Relaxed structures from a DFT study of the 180° domain wall on (010) in polar orthorhombic (Pca21) Hf0.250Zr0.750O2

They can include metastable forms and reference structures, such as a clean host or a free molecule. Learned potentials proposed many of the starting structures, and made any amorphous part.

The alloy with the wall at one place (18 Hf, 144 O and 54 Zr atoms), relaxed in r2SCAN+rVV10:
216
Lattice="5.0729 5.2604 0 -5.0729 5.2604 0 0.0407 -0.001 45.6357" pbc="T T T"
O -1.322 1.562 0.003
O 1.22 3.776 0.005
O -1.326 4.119 0.012
O 3.763 4.108 0.003
O -3.857 6.322 -0.003
O 1.217 6.332 0.002
O -1.326 6.818 0.013
O 1.228 9.023 0.023
Zr 0.021 2.549 1.229
Hf -2.525 5.347 1.219
Zr 2.556 5.332 1.228
Hf 0.022 7.793 1.221
O 1.73 1.868 2.266
O -0.818 5.997 2.264
O 4.253 6.007 2.275
O 1.702 7.134 2.28
O -0.872 3.397 2.836
O -3.4 4.48 2.82
O 1.652 4.466 2.82
O -0.875 8.667 2.806
Zr -2.59 2.763 3.901
Zr 2.489 2.762 3.902
Zr -0.055 5.119 3.901
Zr -0.046 10.375 3.9
O -1.296 1.434 4.922
O -3.83 6.447 4.921
O 1.241 6.443 4.927
O -1.294 6.694 4.926
O 1.243 3.824 5.266
O -1.295 4.057 5.271
O 3.779 4.053 5.259
O 1.242 9.087 5.266
Zr -0.039 2.476 6.282
Zr -2.57 5.408 6.284
Zr 2.503 5.408 6.284
Zr -0.028 7.729 6.287
O 1.785 1.922 7.282
O -0.746 5.958 7.292
O 4.332 5.953 7.276
O 1.802 7.19 7.286
O -0.769 3.332 7.987
O -3.296 4.544 7.984
O 1.757 4.556 7.978
O -0.77 8.593 7.974
Hf -2.589 2.799 8.982
Zr 2.482 2.784 8.976
Hf -0.053 5.09 8.979
Zr -0.054 10.354 8.979
O 1.212 6.488 9.944
O -1.324 1.411 9.95
O -3.849 6.47 9.967
O -1.312 6.658 9.961
O 1.213 3.856 10.34
O -1.323 4.043 10.342
O 3.762 4.024 10.357
O 1.226 9.104 10.36
Zr -0.056 2.464 11.326
Hf -2.582 5.426 11.321
Zr 2.478 5.422 11.322
Hf -0.049 7.718 11.318
O 1.792 1.926 12.312
O -0.752 5.953 12.31
O 4.317 5.956 12.316
O 1.773 7.195 12.314
O -0.741 3.32 13.038
O -3.264 4.571 13.029
O 1.791 4.562 13.032
O -0.732 8.578 13.024
Zr -2.588 2.793 14.023
Zr 2.49 2.789 14.017
Zr -0.055 5.095 14.025
Zr -0.043 10.356 14.016
O -1.305 1.413 15.008
O -3.847 6.48 15.014
O 1.225 6.482 15.003
O -1.316 6.659 15.008
O 1.224 3.844 15.398
O -1.308 4.034 15.414
O 3.767 4.035 15.386
O 1.235 9.12 15.4
Hf -0.039 2.459 16.369
Hf -2.579 5.428 16.371
Zr 2.492 5.421 16.372
Zr -0.048 7.728 16.376
O 1.789 1.931 17.362
O -0.761 5.955 17.369
O 4.333 5.963 17.364
O 1.784 7.188 17.371
O -0.721 3.318 18.078
O -3.268 4.564 18.07
O 1.805 4.567 18.085
O -0.739 8.587 18.082
Zr -2.569 2.793 19.064
Zr 2.493 2.791 19.075
Zr -0.038 5.1 19.07
Zr -0.039 10.36 19.071
O -1.305 1.406 20.065
O -3.837 6.482 20.06
O 1.241 6.475 20.069
O -1.299 6.673 20.063
O -1.297 4.042 20.439
O 1.24 9.109 20.439
O 1.244 3.856 20.457
O 3.771 4.047 20.451
Zr -0.043 2.472 21.432
Zr -2.576 5.418 21.43
Hf 2.501 5.428 21.426
Zr -0.032 7.73 21.431
O 1.778 1.915 22.44
O 4.317 5.95 22.424
O -0.751 5.96 22.431
O 1.8 7.176 22.441
O -0.755 3.324 23.129
O -3.272 4.547 23.135
O 1.799 4.554 23.121
O -0.736 8.583 23.134
Hf -2.564 2.791 24.131
Zr 2.507 2.787 24.125
Zr -0.023 5.106 24.121
Zr -0.029 10.366 24.122
O -1.294 1.44 25.131
O -3.835 6.467 25.146
O 1.246 6.477 25.136
O -1.288 6.692 25.14
O 1.241 3.824 25.493
O -1.291 4.061 25.48
O 3.787 4.069 25.488
O 1.246 9.075 25.49
Hf -0.046 2.489 26.485
Zr -2.576 5.405 26.497
Zr 2.494 5.409 26.497
Hf -0.044 7.749 26.485
O 1.642 1.863 27.578
O -0.878 6.077 27.583
O 4.191 6.082 27.582
O 1.639 7.121 27.586
O -0.786 3.409 28.107
O -3.317 4.53 28.134
O 1.756 4.534 28.136
O -0.788 8.67 28.103
Zr -2.471 2.714 29.16
Zr 2.598 2.716 29.155
Zr 0.049 5.2 29.177
Zr 0.048 10.454 29.167
O -1.282 1.484 30.393
O 1.267 3.702 30.399
O -1.274 4.19 30.401
O 3.8 4.193 30.396
O -3.82 6.407 30.407
O 1.259 6.395 30.433
O -1.275 6.749 30.378
O 1.26 8.958 30.393
Zr -0.071 2.701 31.619
Zr -2.622 5.178 31.628
Hf 2.466 5.162 31.622
Zr -0.07 7.961 31.621
O -1.764 3.383 32.677
O 3.283 3.375 32.654
O 0.782 4.506 32.679
O 0.76 9.76 32.682
O 0.831 1.832 33.22
O -1.693 6.047 33.208
O 3.38 6.037 33.202
O 0.83 7.108 33.229
Hf -0.001 0.149 34.3
Zr 0.006 5.396 34.3
Zr -2.533 7.755 34.297
Zr 2.537 7.753 34.294
O 1.25 3.817 35.327
O -1.29 4.072 35.328
O 3.79 4.08 35.303
O 1.243 9.09 35.314
O -1.284 1.429 35.647
O -3.831 6.455 35.655
O 1.25 6.459 35.666
O -1.29 6.697 35.659
Zr -0.017 2.781 36.68
Zr -2.555 5.112 36.679
Zr 2.532 5.113 36.675
Zr -0.007 8.045 36.676
O -1.827 3.342 37.696
O 3.252 3.341 37.677
O 0.725 4.546 37.694
O 0.703 9.816 37.691
O 0.717 1.915 38.367
O -1.808 5.978 38.36
O 3.267 5.978 38.365
O 0.739 7.182 38.364
Hf -0.009 0.163 39.372
Zr -0.004 5.415 39.368
Zr -2.544 7.744 39.364
Hf 2.527 7.732 39.372
O 1.262 3.838 40.398
O -1.286 4.053 40.381
O 3.796 4.078 40.378
O 1.257 9.094 40.364
O -1.284 1.439 40.725
O -3.822 6.45 40.721
O 1.268 6.455 40.732
O -1.278 6.709 40.723
Zr 0.003 2.773 41.745
Zr -2.525 5.128 41.736
Hf 2.55 5.121 41.732
Zr 0.016 8.038 41.739
O -4.232 4.495 42.813
O 0.859 4.495 42.823
O -1.69 8.707 42.823
O -1.686 3.441 42.857
O 0.768 1.892 43.37
O -1.762 6.038 43.356
O 3.289 6.039 43.36
O 0.767 7.171 43.383
Zr 2.469 2.561 44.412
Zr -0.082 5.334 44.409
Zr 4.986 5.341 44.404
Hf 2.463 7.807 44.424
